Relaxed crystal structures

HfZrN2 (P4/mmm), relaxed in r2SCAN:
{"group": "P4/mmm", "cell": {"a": 3.22, "c": 4.554}, "sites": [["Hf", "1a", 0, 0, 0], ["Zr", "1d", 0.5, 0.5, 0.5], ["N", "1b", 0, 0, 0.5], ["N", "1c", 0.5, 0.5, 0]]}

Sc2HfN2 (R-3m), relaxed in r2SCAN:
{"group": "R-3m", "cell": {"a": 3.21, "c": 23.777}, "sites": [["Sc", "6c", 0, 0, 0.2275], ["Hf", "3a", 0, 0, 0], ["N", "6c", 0, 0, 0.3878]]}
